Relaxed surfaces of NbP2S8 (Cmce)

Miller indices refer to the conventional cell with roughly a = 20.2 Å, b = 11.6 Å, c = 9.7 Å. A slab's termination, or an adsorbate's site, needn't be the most stable one. Unless it was free, the lattice is the bulk crystal's, which may come from another functional.

A (001) slab (8 Nb, 16 P and 64 S atoms), relaxed in r2SCAN+rVV10:
88
Lattice="11.654 0 0 5.8603 10.0733 0 0 0 33.2699" pbc="T T F"
S 5.959 9.902 7.368
S 2.444 2.448 7.796
S 14.169 9.192 7.796
S 10.843 1.41 8.226
S 4.961 6.996 8.279
S 8.973 9.303 8.279
S 5.814 1.353 8.628
S 13.421 5.728 8.628
P 2.201 3.771 9.256
P 13.149 10.067 9.256
Nb 1.249 0.691 9.419
Nb 16.289 9.341 9.419
P 4.407 0.036 9.562
P 15.267 6.282 9.562
S 4.046 4.324 10.185
S 11.742 8.75 10.185
S 8.597 0.777 10.549
S 12.519 3.033 10.549
S 6.704 8.607 10.615
S 3.376 0.936 11.005
S 15.007 7.626 11.005
S 11.589 0.113 11.481
S 8.671 5.186 12.176
S 6.278 2.599 12.635
S 12.111 5.954 12.635
S 9.58 3.606 13.042
S 5.668 5.807 13.105
S 9.645 8.094 13.105
S 2.949 3.677 13.5
S 12.853 9.373 13.5
P 6.531 1.264 14.085
P 13.138 5.064 14.085
Nb 7.516 4.335 14.238
Nb 9.988 5.756 14.238
P 4.362 5.009 14.393
P 10.991 8.822 14.393
S 4.672 0.712 14.983
S 14.55 6.393 14.983
S 7.875 1.999 15.371
S 11.827 4.271 15.371
S 7.921 6.49 15.431
S 5.395 4.122 15.84
S 11.239 7.483 15.84
S 8.829 4.912 16.302
S 5.932 9.948 16.968
S 2.482 2.446 17.43
S 14.152 9.158 17.43
S 10.818 1.453 17.839
S 4.978 7.035 17.899
S 8.93 9.308 17.899
S 5.793 1.357 18.287
S 13.429 5.748 18.287
P 2.234 3.785 18.877
P 13.119 10.046 18.877
Nb 1.231 0.72 19.032
Nb 16.273 9.371 19.032
P 4.38 0.027 19.185
P 15.288 6.301 19.185
S 4.096 4.337 19.77
S 11.706 8.714 19.77
S 8.564 0.77 20.165
S 12.542 3.058 20.165
S 6.683 8.643 20.228
S 3.354 0.917 20.635
S 15.035 7.636 20.635
S 11.568 0.149 21.093
S 8.692 5.15 21.789
S 6.25 2.589 22.265
S 12.134 5.973 22.265
S 9.601 3.57 22.655
S 5.7 5.814 22.721
S 9.623 8.07 22.721
S 2.985 3.714 23.084
S 12.804 9.361 23.084
P 6.51 1.245 23.707
P 13.164 5.072 23.707
Nb 7.532 4.304 23.851
Nb 10.007 5.728 23.851
P 4.391 5.031 24.014
P 10.958 8.807 24.014
S 4.664 0.691 24.641
S 14.571 6.39 24.641
S 7.858 1.959 24.991
S 11.87 4.267 24.991
S 7.946 6.446 25.044
S 5.412 4.155 25.474
S 11.201 7.485 25.474
S 8.856 4.865 25.902

A (111) slab (8 Nb, 16 P and 64 S atoms), relaxed in r2SCAN+rVV10:
88
Lattice="11.654 0 0 -5.8603 13.898 0 0 0 28.5532" pbc="T T F"
S 2.922 2.513 7.078
S 5.379 9.11 7.174
S 3.794 12.081 7.866
S 2.529 5.81 8.043
P 2.171 3.876 8.16
P 4.903 10.516 8.351
S 0.436 0.088 8.953
S -0.766 6.322 9.001
S 8.702 0.975 9.211
S 5.819 6.042 9.369
S 0.122 8.078 9.447
S -0.149 13.762 9.397
S 0.912 3.57 9.661
S -3.321 8.284 10.2
S 5.415 10.691 10.247
S -2.953 12.058 10.326
Nb 4.155 13.035 10.3
Nb 1.277 6.064 10.397
S 3.128 7.901 10.518
P -4.353 13.652 10.586
P 7.305 6.665 10.712
S 2.099 11.67 10.676
S 9.595 1.514 10.936
P 4.427 6.441 10.943
P -1.476 13.457 10.856
S 2.997 1.172 11.042
S 8.617 5.213 11.134
Nb 7.527 0.157 11.271
S 6.268 2.512 11.314
Nb -1.213 7.09 11.326
S 3.383 4.827 11.437
S -0.9 9.578 12.077
S -5.624 13.335 12.104
S -0.038 5.091 12.301
S 5.914 7.054 12.292
S 3.002 12.238 12.39
S -0.479 13.103 12.54
S 0.842 6.857 12.728
S -4.085 10.268 13.246
P 6.514 2.487 13.287
P -2.241 9.228 13.517
S -2.506 7.262 13.646
S 7.846 1.052 13.706
S 7.001 4.301 14.233
S 4.653 2.296 14.32
S 3.808 5.545 14.848
S -3.354 13.233 14.907
P -3.619 11.267 15.036
P 5.14 4.11 15.266
S -1.775 10.227 15.307
S 4.951 13.638 15.825
S 6.273 7.391 16.013
S 2.792 8.257 16.164
S 0.038 1.505 16.252
S -0.12 13.44 16.262
S -0.236 7.16 16.449
S 6.694 10.917 16.476
S 8.271 1.77 17.117
S 5.386 4.085 17.239
Nb -4.647 13.405 17.227
Nb 4.127 6.44 17.282
S 3.037 1.383 17.419
S 8.657 5.425 17.511
P 7.227 0.156 17.61
S 2.059 5.083 17.617
P 7.269 7.038 17.697
P -1.511 13.83 17.842
S 3.695 8.824 17.877
P -1.507 6.843 17.967
S 2.666 12.593 18.035
Nb 10.377 0.532 18.156
S -2.908 8.437 18.227
Nb 1.638 7.46 18.253
S 0.379 9.804 18.306
S -2.539 12.211 18.354
S -0.912 3.027 18.892
S 5.672 12.417 19.106
S 5.835 0.555 19.184
S 5.943 6.733 19.156
S 2.952 5.622 19.343
S 0.766 0.275 19.552
S -0.436 6.509 19.6
P 0.891 9.979 20.202
P 9.483 2.721 20.393
S 9.125 0.787 20.51
S 1.999 8.413 20.687
S 0.415 11.385 21.379
S 8.732 4.084 21.475

A (001) slab (12 Nb, 24 P and 96 S atoms), relaxed in r2SCAN+rVV10 with the first 50 atoms held:
132
Lattice="11.654 0 0 5.8603 10.0733 0 0 0 42.845" pbc="T T F"
S 5.399 4.117 15.843
S 11.241 7.477 15.843
S 8.838 4.896 16.305
S 5.941 9.933 16.965
S 2.484 2.44 17.426
S 14.156 9.153 17.426
S 10.826 1.44 17.829
S 4.979 7.025 17.901
S 8.939 9.302 17.901
S 5.799 1.356 18.284
S 13.426 5.743 18.284
P 2.23 3.779 18.873
P 13.127 10.046 18.873
Nb 1.236 0.711 19.029
Nb 16.279 9.363 19.029
P 4.388 0.027 19.184
P 15.284 6.295 19.184
S 4.088 4.331 19.774
S 11.715 8.717 19.774
S 8.576 0.771 20.157
S 12.535 3.048 20.157
S 6.688 8.633 20.228
S 3.358 0.92 20.631
S 15.03 7.633 20.631
S 11.573 0.141 21.092
S 8.676 5.177 21.753
S 6.273 2.597 22.214
S 12.115 5.957 22.214
S 9.585 3.597 22.617
S 5.679 5.808 22.688
S 9.638 8.085 22.688
S 2.958 3.681 23.071
S 12.845 9.367 23.071
P 6.527 1.258 23.661
P 13.145 5.064 23.661
Nb 7.522 4.326 23.816
Nb 9.993 5.747 23.816
P 4.369 5.009 23.972
P 10.987 8.815 23.972
S 4.669 0.706 24.561
S 14.556 6.393 24.561
S 7.876 1.988 24.944
S 11.835 4.265 24.944
S 7.929 6.477 25.015
S 5.399 4.117 25.419
S 11.241 7.477 25.419
S 8.838 4.896 25.88
S 5.941 9.933 26.54
S 2.484 2.44 27.001
S 14.156 9.153 27.001
S 5.962 9.897 7.364
S 2.448 2.445 7.793
S 14.17 9.187 7.793
S 10.846 1.405 8.221
S 4.964 6.992 8.275
S 8.975 9.299 8.275
S 5.817 1.348 8.625
S 13.424 5.724 8.625
P 2.204 3.766 9.253
P 13.15 10.062 9.253
Nb 1.252 0.687 9.415
Nb 16.291 9.337 9.415
P 4.409 0.031 9.559
P 15.27 6.278 9.559
S 4.049 4.321 10.183
S 11.744 8.746 10.183
S 8.599 0.772 10.546
S 12.523 3.029 10.546
S 6.707 8.602 10.611
S 3.378 0.931 11.002
S 15.011 7.621 11.002
S 11.592 0.108 11.477
S 8.675 5.179 12.18
S 6.28 2.593 12.637
S 12.116 5.949 12.637
S 9.584 3.599 13.043
S 5.675 5.802 13.107
S 9.645 8.086 13.107
S 2.956 3.673 13.501
S 12.853 9.365 13.501
P 6.533 1.256 14.085
P 13.143 5.059 14.085
Nb 7.521 4.326 14.242
Nb 9.993 5.748 14.242
P 4.369 5.005 14.395
P 10.991 8.814 14.395
S 4.674 0.704 14.984
S 14.556 6.388 14.984
S 7.878 1.989 15.371
S 11.834 4.264 15.371
S 7.929 6.477 15.442
S 10.826 1.44 27.403
S 4.981 7.026 27.474
S 8.937 9.301 27.474
S 5.798 1.351 27.861
S 13.431 5.741 27.861
P 2.234 3.777 28.45
P 13.126 10.041 28.45
Nb 1.236 0.712 28.603
Nb 16.278 9.363 28.603
P 4.386 0.022 28.76
P 15.29 6.293 28.76
S 4.096 4.328 29.344
S 11.714 8.71 29.344
S 8.572 0.766 29.738
S 12.542 3.049 29.738
S 6.687 8.635 29.801
S 3.358 0.913 30.208
S 15.037 7.629 30.208
S 11.572 0.143 30.665
S 8.695 5.145 31.368
S 6.254 2.585 31.843
S 12.135 5.967 31.843
S 9.603 3.565 32.234
S 5.703 5.809 32.299
S 9.626 8.065 32.299
S 2.986 3.709 32.662
S 12.806 9.357 32.662
P 6.513 1.241 33.286
P 13.166 5.068 33.286
Nb 7.534 4.3 33.43
Nb 10.009 5.723 33.43
P 4.393 5.026 33.592
P 10.961 8.803 33.592
S 4.667 0.687 34.22
S 14.574 6.385 34.22
S 7.86 1.955 34.57
S 11.872 4.262 34.57
S 7.949 6.442 34.624
S 5.413 4.15 35.052
S 11.205 7.481 35.052
S 8.858 4.861 35.481
